Relaxed structures from a DFT study of Ta on Al's site at the 1/2⟨110⟩ 60° dislocation in Al (Fm-3m)

They can include metastable forms and reference structures, such as a clean host or a free molecule. Learned potentials proposed many of the starting structures, and made any amorphous part.

The defect in the dipole's cell (Al629Ta), relaxed in PBEsol with the first 423 atoms held:
630
Lattice="43.3893 0 -0.7098 1.2841 27.7781 0.7352 0 0 8.5178" pbc="T T T"
Al 20.826 1.059 -0.305
Al 42.283 10.453 -0.291
Al 39.009 12.646 -0.262
Al 27.617 3.15 -0.191
Al 22.583 3.271 -0.233
Al 24.313 5.518 -0.17
Al 40.767 8.048 -0.192
Al 37.442 10.248 -0.186
Al 36.067 0.99 -0.058
Al 32.639 3.179 -0.118
Al 37.671 3.33 -0.068
Al 29.294 5.449 -0.14
Al 34.268 5.519 -0.109
Al 39.254 5.678 -0.104
Al 26.018 7.792 -0.125
Al 30.944 7.769 -0.119
Al 21.109 7.94 -0.125
Al 35.867 7.873 -0.133
Al 41.154 1.187 -0.003
Al 42.734 3.523 -0.03
Al 2.209 8.272 0.344
Al 3.698 10.674 0.251
Al 0.896 5.864 0.652
Al 2.873 1.386 0.794
Al 4.491 3.717 0.83
Al 44.328 24.488 0.819
Al 40.845 26.63 0.753
Al 41.233 19.77 0.943
Al 42.745 22.14 0.854
Al 8.019 1.49 0.991
Al 42.991 15.171 1.014
Al 18.273 1.177 1.109
Al 13.153 1.408 1.09
Al 9.747 3.768 1.118
Al 6.125 5.994 1.135
Al 41.42 12.756 1.096
Al 25.104 3.194 1.203
Al 20.053 3.373 1.179
Al 14.944 3.61 1.175
Al 21.814 5.596 1.242
Al 43.195 8.152 1.166
Al 39.868 10.345 1.187
Al 30.129 3.143 1.265
Al 35.153 3.246 1.332
Al 26.805 5.466 1.262
Al 31.78 5.468 1.298
Al 36.758 5.592 1.316
Al 16.768 5.804 1.251
Al 41.759 5.77 1.322
Al 11.492 6.012 1.274
Al 28.48 7.762 1.299
Al 33.406 7.808 1.298
Al 23.559 7.853 1.292
Al 18.676 8.045 1.302
Al 38.322 7.954 1.264
Al 13.914 8.303 1.338
Al 38.609 1.086 1.392
Al 40.196 3.424 1.367
Al 9.278 8.399 1.398
Al 20.391 10.314 1.353
Al 15.6 10.571 1.396
Al 17.28 12.84 1.433
Al 10.841 10.766 1.463
Al 12.485 13.056 1.479
Al 14.131 15.335 1.505
Al 9.285 15.421 1.545
Al 15.8 17.611 1.541
Al 2.543 26.828 1.519
Al 4.59 8.361 1.597
Al 6.091 10.733 1.584
Al 7.673 13.087 1.55
Al 4.438 15.35 1.617
Al 1.169 17.57 1.647
Al 6.042 17.709 1.586
Al 10.927 17.733 1.557
Al 2.744 19.945 1.594
Al 17.502 19.881 1.586
Al 12.593 20.028 1.586
Al 7.667 20.05 1.58
Al 4.342 22.299 1.57
Al 14.298 22.302 1.631
Al 9.317 22.37 1.6
Al 5.97 24.639 1.578
Al 7.621 26.969 1.622
Al 2.851 12.971 1.67
Al 16.026 24.549 1.694
Al 10.992 24.67 1.651
Al 12.698 26.944 1.728
Al 1.298 10.569 1.763
Al 17.784 26.762 1.766
Al 1.9 3.621 2.147
Al 38.295 26.529 2.14
Al 0.314 1.288 2.159
Al 3.465 5.945 2.217
Al 41.802 24.394 2.223
Al 43.389 26.731 2.198
Al 5.437 1.463 2.298
Al 43.678 19.864 2.326
Al 7.12 3.751 2.441
Al 43.83 12.869 2.449
Al 42.132 17.473 2.403
Al 20.826 1.059 2.534
Al 15.714 1.298 2.523
Al 10.59 1.477 2.476
Al 42.283 10.453 2.548
Al 40.58 15.061 2.495
Al 27.617 3.15 2.649
Al 22.583 3.271 2.606
Al 17.508 3.488 2.596
Al 12.357 3.721 2.583
Al 40.767 8.048 2.648
Al 39.009 12.646 2.577
Al 32.639 3.179 2.722
Al 29.294 5.449 2.7
Al 24.312 5.518 2.669
Al 34.268 5.519 2.73
Al 19.304 5.694 2.663
Al 39.254 5.678 2.736
Al 14.176 5.92 2.684
Al 8.78 6.023 2.666
Al 26.018 7.792 2.714
Al 30.943 7.769 2.72
Al 21.109 7.94 2.714
Al 35.867 7.873 2.706
Al 16.274 8.166 2.736
Al 37.442 10.248 2.653
Al 36.067 0.99 2.781
Al 41.154 1.187 2.837
Al 37.671 3.33 2.771
Al 42.734 3.523 2.809
Al 11.592 8.408 2.785
Al 17.988 10.436 2.791
Al 13.221 10.698 2.846
Al 19.672 12.708 2.832
Al 6.946 8.365 2.88
Al 8.466 10.761 2.934
Al 14.886 12.964 2.875
Al 10.078 13.096 2.929
Al 16.541 15.235 2.907
Al 11.711 15.399 2.942
Al 5.264 13.044 3.023
Al 6.861 15.402 2.995
Al 3.602 17.651 3.031
Al 8.484 17.739 2.988
Al 13.367 17.689 2.969
Al 5.204 20.01 3.003
Al 15.051 19.967 3.008
Al 10.131 20.057 3.002
Al 1.852 22.226 2.984
Al 6.83 22.35 3.002
Al 11.806 22.353 3.037
Al 3.457 24.572 2.968
Al 8.481 24.676 3.034
Al 5.082 26.911 2.983
Al 3.698 10.674 3.091
Al 2.017 15.271 3.087
Al 16.796 22.224 3.058
Al 18.557 24.448 3.121
Al 13.506 24.626 3.097
Al 10.161 26.978 3.105
Al 2.209 8.272 3.184
Al 20.337 26.644 3.191
Al 15.237 26.868 3.173
Al 0.896 5.864 3.491
Al 2.873 1.386 3.633
Al 40.845 26.63 3.592
Al 4.491 3.717 3.669
Al 42.745 22.14 3.694
Al 44.328 24.488 3.658
Al 8.019 1.49 3.83
Al 41.233 19.77 3.782
Al 18.273 1.177 3.948
Al 13.153 1.408 3.929
Al 41.42 12.756 3.935
Al 42.991 15.171 3.853
Al 25.104 3.194 4.042
Al 20.053 3.373 4.018
Al 14.944 3.61 4.014
Al 9.747 3.768 3.958
Al 6.125 5.994 3.974
Al 43.195 8.152 4.005
Al 39.868 10.345 4.027
Al 30.129 3.143 4.105
Al 26.805 5.466 4.102
Al 31.78 5.468 4.137
Al 21.814 5.596 4.082
Al 16.768 5.804 4.09
Al 11.492 6.012 4.114
Al 28.48 7.762 4.138
Al 33.406 7.808 4.137
Al 23.559 7.853 4.131
Al 18.676 8.045 4.142
Al 38.322 7.954 4.104
Al 38.609 1.086 4.231
Al 35.153 3.246 4.171
Al 40.196 3.424 4.206
Al 36.758 5.592 4.155
Al 41.759 5.77 4.161
Al 13.914 8.303 4.177
Al 9.278 8.399 4.238
Al 20.391 10.314 4.192
Al 15.6 10.571 4.235
Al 10.841 10.766 4.302
Al 17.28 12.84 4.272
Al 12.485 13.056 4.318
Al 14.131 15.335 4.344
Al 4.59 8.361 4.436
Al 6.091 10.733 4.423
Al 7.673 13.087 4.389
Al 9.285 15.421 4.384
Al 15.8 17.611 4.38
Al 6.042 17.709 4.425
Al 10.927 17.733 4.397
Al 2.744 19.945 4.433
Al 17.502 19.881 4.426
Al 12.593 20.028 4.425
Al 7.667 20.05 4.419
Al 4.342 22.299 4.409
Al 9.317 22.37 4.44
Al 5.97 24.639 4.417
Al 2.543 26.828 4.358
Al 2.851 12.971 4.509
Al 4.438 15.35 4.456
Al 1.169 17.57 4.487
Al 14.298 22.302 4.47
Al 16.026 24.549 4.533
Al 10.992 24.67 4.49
Al 7.621 26.969 4.461
Al 1.298 10.569 4.602
Al 17.784 26.762 4.605
Al 12.698 26.944 4.567
Al 0.314 1.288 4.998
Al 1.9 3.621 4.986
Al 38.295 26.529 4.98
Al 43.389 26.731 5.037
Al 5.437 1.463 5.137
Al 3.465 5.945 5.056
Al 41.802 24.394 5.062
Al 42.132 17.473 5.243
Al 43.678 19.864 5.165
Al 10.59 1.477 5.316
Al 7.12 3.751 5.281
Al 43.83 12.869 5.289
Al 40.58 15.061 5.334
Al 20.826 1.059 5.374
Al 15.714 1.298 5.362
Al 22.583 3.271 5.445
Al 17.508 3.488 5.436
Al 12.357 3.721 5.422
Al 42.283 10.453 5.387
Al 39.009 12.646 5.417
Al 27.617 3.15 5.488
Al 29.294 5.449 5.539
Al 24.312 5.518 5.508
Al 19.304 5.694 5.502
Al 14.176 5.92 5.523
Al 8.78 6.023 5.506
Al 35.867 7.873 5.545
Al 40.767 8.048 5.487
Al 37.442 10.248 5.493
Al 36.067 0.99 5.62
Al 32.639 3.179 5.561
Al 37.671 3.33 5.61
Al 42.734 3.523 5.648
Al 34.268 5.519 5.57
Al 39.254 5.678 5.575
Al 26.018 7.792 5.553
Al 30.944 7.769 5.56
Al 21.109 7.94 5.553
Al 16.274 8.166 5.576
Al 11.592 8.408 5.624
Al 17.988 10.436 5.63
Al 41.154 1.187 5.676
Al 6.946 8.365 5.72
Al 13.221 10.698 5.685
Al 19.672 12.708 5.671
Al 14.886 12.964 5.714
Al 16.541 15.235 5.746
Al 8.466 10.761 5.773
Al 10.078 13.096 5.768
Al 6.861 15.402 5.835
Al 11.711 15.399 5.781
Al 8.484 17.739 5.827
Al 13.367 17.689 5.809
Al 5.204 20.01 5.842
Al 15.051 19.967 5.847
Al 10.131 20.057 5.841
Al 1.852 22.226 5.823
Al 6.83 22.35 5.841
Al 3.457 24.572 5.807
Al 5.082 26.911 5.823
Al 3.698 10.674 5.93
Al 5.264 13.044 5.863
Al 2.017 15.271 5.926
Al 3.602 17.651 5.871
Al 16.796 22.224 5.897
Al 11.806 22.353 5.877
Al 13.506 24.626 5.936
Al 8.481 24.676 5.873
Al 10.161 26.978 5.945
Al 2.209 8.272 6.023
Al 18.557 24.448 5.96
Al 20.337 26.644 6.031
Al 15.237 26.868 6.012
Al 0.896 5.864 6.33
Al 40.845 26.63 6.432
Al 2.873 1.386 6.472
Al 4.491 3.717 6.508
Al 42.745 22.14 6.533
Al 44.328 24.488 6.497
Al 41.233 19.77 6.622
Al 8.019 1.49 6.669
Al 42.991 15.171 6.692
Al 18.273 1.177 6.787
Al 13.153 1.408 6.769
Al 9.747 3.768 6.797
Al 6.125 5.994 6.814
Al 43.195 8.152 6.845
Al 41.42 12.756 6.775
Al 30.129 3.143 6.944
Al 25.104 3.194 6.882
Al 20.053 3.373 6.858
Al 14.944 3.61 6.853
Al 26.805 5.466 6.941
Al 21.814 5.596 6.921
Al 16.768 5.804 6.929
Al 38.322 7.954 6.943
Al 39.868 10.345 6.866
Al 35.153 3.246 7.01
Al 40.196 3.424 7.046
Al 31.78 5.468 6.976
Al 36.758 5.592 6.995
Al 41.759 5.77 7
Al 11.493 6.012 6.953
Al 28.48 7.762 6.977
Al 33.406 7.808 6.976
Al 23.559 7.853 6.971
Al 18.676 8.045 6.981
Al 13.914 8.303 7.016
Al 20.391 10.314 7.032
Al 38.609 1.086 7.071
Al 9.278 8.399 7.077
Al 15.6 10.571 7.074
Al 10.841 10.766 7.142
Al 17.28 12.84 7.112
Al 7.673 13.087 7.228
Al 12.485 13.056 7.157
Al 14.131 15.335 7.183
Al 9.285 15.421 7.223
Al 15.8 17.611 7.219
Al 10.927 17.733 7.236
Al 4.342 22.299 7.248
Al 2.543 26.828 7.197
Al 4.59 8.361 7.275
Al 6.091 10.733 7.262
Al 2.851 12.971 7.348
Al 4.438 15.35 7.295
Al 1.169 17.57 7.326
Al 6.042 17.709 7.265
Al 2.744 19.945 7.273
Al 17.502 19.881 7.265
Al 12.593 20.028 7.264
Al 7.667 20.05 7.258
Al 14.298 22.302 7.31
Al 9.317 22.37 7.279
Al 5.97 24.639 7.256
Al 10.992 24.67 7.33
Al 7.621 26.969 7.301
Al 1.298 10.569 7.442
Al 16.026 24.549 7.372
Al 17.784 26.762 7.445
Al 12.698 26.944 7.406
Al 0.314 1.288 7.838
Al 1.9 3.621 7.826
Al 38.295 26.529 7.819
Al 3.465 5.945 7.895
Al 41.802 24.394 7.901
Al 43.389 26.731 7.876
Al 5.437 1.463 7.977
Al 43.678 19.864 8.005
Al 7.12 3.751 8.12
Al 43.83 12.869 8.128
Al 42.132 17.473 8.082
Al 15.714 1.298 8.202
Al 10.59 1.477 8.155
Al 40.58 15.061 8.174
Al 17.508 3.488 8.275
Al 12.357 3.721 8.262
Al 19.304 5.694 8.341
Al 8.78 6.023 8.345
Al 14.176 5.92 8.362
Al 16.274 8.166 8.415
Al 11.592 8.408 8.464
Al 17.988 10.436 8.47
Al 13.221 10.698 8.524
Al 19.672 12.708 8.511
Al 6.946 8.365 8.559
Al 8.466 10.761 8.613
Al 14.886 12.964 8.553
Al 10.078 13.096 8.607
Al 16.541 15.235 8.586
Al 11.711 15.399 8.621
Al 13.367 17.689 8.648
Al 3.457 24.572 8.647
Al 5.264 13.044 8.702
Al 6.861 15.402 8.674
Al 3.602 17.651 8.71
Al 8.484 17.739 8.667
Al 5.204 20.01 8.681
Al 15.051 19.967 8.687
Al 10.131 20.057 8.68
Al 1.852 22.226 8.663
Al 16.796 22.224 8.737
Al 6.83 22.35 8.681
Al 11.806 22.353 8.716
Al 8.481 24.676 8.713
Al 5.082 26.911 8.662
Al 2.017 15.271 8.766
Al 18.557 24.448 8.8
Al 13.506 24.626 8.776
Al 10.161 26.978 8.784
Al 20.337 26.644 8.87
Al 15.237 26.868 8.852
Al 25.917 0.871 -0.271
Al 30.992 0.851 -0.16
Al 34.171 12.47 -0.152
Al 27.69 10.087 -0.096
Al 32.569 10.111 -0.123
Al 22.812 10.209 -0.079
Al 29.328 12.432 -0.079
Al 30.936 14.782 -0.082
Al 24.484 12.486 -0.04
Al 26.129 14.763 -0.011
Al 27.762 17.12 0.015
Al 24.667 19.501 0.127
Ta 29.287 19.51 0.074
Al 27.327 21.749 0.17
Al 32.576 21.84 0.306
Al 28.899 24.081 0.332
Al 23.695 24.189 0.283
Al 25.464 26.405 0.365
Al 30.609 26.325 0.459
Al 34.148 24.108 0.651
Al 35.747 26.437 0.673
Al 37.723 21.952 0.824
Al 39.265 24.295 0.783
Al 39.715 17.366 1.04
Al 23.376 0.951 1.124
Al 38.173 14.948 1.143
Al 36.393 19.55 1.11
Al 28.45 0.839 1.191
Al 36.593 12.545 1.215
Al 34.924 17.132 1.207
Al 33.526 0.907 1.32
Al 25.249 10.134 1.332
Al 30.127 10.084 1.311
Al 35.007 10.169 1.271
Al 31.743 12.43 1.307
Al 33.356 14.773 1.279
Al 26.911 12.424 1.36
Al 22.07 12.584 1.396
Al 28.535 14.773 1.376
Al 23.719 14.85 1.427
Al 30.13 17.134 1.367
Al 31.671 19.461 1.391
Al 18.936 15.111 1.469
Al 25.383 17.11 1.465
Al 20.622 17.384 1.51
Al 26.984 19.388 1.533
Al 22.333 19.658 1.568
Al 29.882 21.793 1.612
Al 24.468 21.881 1.607
Al 19.309 22.128 1.637
Al 26.279 24.083 1.7
Al 21.105 24.336 1.699
Al 31.508 24.064 1.829
Al 28.024 26.338 1.816
Al 22.897 26.519 1.771
Al 33.179 26.357 2.008
Al 35.161 21.864 2.139
Al 36.708 24.195 2.164
Al 40.247 22.049 2.272
Al 38.806 19.665 2.42
Al 37.311 17.25 2.54
Al 25.914 0.877 2.569
Al 35.762 14.844 2.633
Al 30.988 0.847 2.68
Al 27.687 10.086 2.745
Al 32.567 10.116 2.716
Al 34.166 12.473 2.689
Al 32.497 17.097 2.721
Al 34.005 19.448 2.687
Al 22.812 10.207 2.762
Al 29.328 12.405 2.754
Al 24.481 12.479 2.796
Al 26.117 14.746 2.828
Al 30.933 14.751 2.751
Al 21.327 14.98 2.868
Al 27.744 17.024 2.867
Al 23.002 17.25 2.907
Al 18.218 17.506 2.947
Al 29.312 19.413 2.864
Al 24.686 19.516 2.974
Al 19.927 19.777 2.998
Al 27.045 21.809 3.034
Al 21.844 22.021 3.043
Al 32.469 21.809 3.127
Al 23.671 24.208 3.119
Al 28.853 24.031 3.162
Al 25.459 26.41 3.199
Al 30.588 26.325 3.295
Al 34.12 24.086 3.488
Al 35.736 26.429 3.515
Al 39.268 24.298 3.621
Al 37.728 21.953 3.659
Al 39.72 17.365 3.881
Al 36.396 19.548 3.945
Al 28.452 0.842 4.031
Al 23.377 0.947 3.966
Al 38.171 14.949 3.98
Al 34.899 17.145 4.044
Al 35.007 10.168 4.109
Al 31.745 12.433 4.148
Al 36.592 12.547 4.053
Al 33.339 14.788 4.119
Al 33.527 0.906 4.16
Al 25.247 10.131 4.173
Al 30.127 10.088 4.155
Al 26.905 12.417 4.202
Al 22.07 12.584 4.235
Al 28.532 14.712 4.222
Al 30.11 17.099 4.232
Al 23.716 14.849 4.271
Al 18.939 15.109 4.309
Al 25.365 17.102 4.301
Al 27.033 19.386 4.344
Al 31.625 19.463 4.271
Al 20.615 17.38 4.351
Al 22.32 19.653 4.404
Al 29.808 21.775 4.429
Al 24.414 21.899 4.449
Al 19.307 22.127 4.476
Al 26.252 24.108 4.546
Al 21.105 24.334 4.541
Al 22.899 26.519 4.613
Al 31.479 24.061 4.662
Al 28.023 26.344 4.654
Al 33.17 26.344 4.846
Al 35.174 21.862 4.978
Al 36.718 24.197 5.002
Al 40.245 22.047 5.111
Al 38.805 19.662 5.258
Al 25.914 0.876 5.409
Al 37.309 17.25 5.373
Al 30.988 0.845 5.518
Al 34.168 12.471 5.524
Al 35.757 14.846 5.471
Al 34.005 19.45 5.517
Al 27.687 10.085 5.585
Al 32.566 10.114 5.557
Al 22.812 10.208 5.6
Al 29.328 12.4 5.605
Al 24.481 12.481 5.641
Al 30.936 14.748 5.598
Al 32.484 17.109 5.581
Al 26.118 14.748 5.669
Al 21.328 14.979 5.711
Al 27.746 17.031 5.673
Al 23.002 17.249 5.748
Al 18.217 17.506 5.788
Al 24.688 19.515 5.789
Al 29.295 19.461 5.786
Al 19.927 19.777 5.839
Al 27.07 21.804 5.825
Al 32.49 21.82 5.949
Al 21.844 22.021 5.892
Al 28.852 24.025 6.001
Al 23.676 24.202 5.966
Al 30.584 26.312 6.138
Al 25.461 26.402 6.053
Al 34.127 24.08 6.329
Al 35.739 26.429 6.35
Al 37.73 21.951 6.495
Al 39.269 24.295 6.462
Al 39.715 17.365 6.718
Al 23.375 0.95 6.804
Al 38.172 14.948 6.819
Al 36.395 19.547 6.78
Al 28.448 0.832 6.87
Al 35.007 10.167 6.949
Al 36.593 12.545 6.893
Al 34.917 17.138 6.875
Al 33.528 0.905 6.997
Al 25.25 10.134 7.011
Al 30.127 10.082 6.996
Al 26.911 12.423 7.044
Al 31.745 12.426 6.992
Al 33.352 14.772 6.955
Al 22.07 12.583 7.074
Al 28.537 14.77 7.065
Al 23.719 14.851 7.114
Al 18.936 15.111 7.148
Al 25.385 17.109 7.135
Al 30.12 17.155 7.095
Al 31.649 19.498 7.13
Al 20.62 17.385 7.19
Al 26.981 19.398 7.175
Al 22.334 19.656 7.239
Al 29.899 21.812 7.254
Al 24.48 21.879 7.293
Al 19.309 22.129 7.317
Al 26.295 24.057 7.399
Al 21.106 24.336 7.381
Al 31.506 24.052 7.515
Al 28.02 26.331 7.489
Al 22.901 26.516 7.454
Al 33.183 26.351 7.681
Al 35.212 21.87 7.816
Al 36.722 24.202 7.84
Al 40.243 22.048 7.952
Al 38.802 19.665 8.097
Al 37.312 17.247 8.215
Al 35.77 14.84 8.309
Al 32.543 17.073 8.392
Al 34.026 19.442 8.357
Al 21.327 14.98 8.549
Al 23.008 17.244 8.586
Al 18.218 17.506 8.627
Al 19.934 19.776 8.678
Al 21.845 22.02 8.727
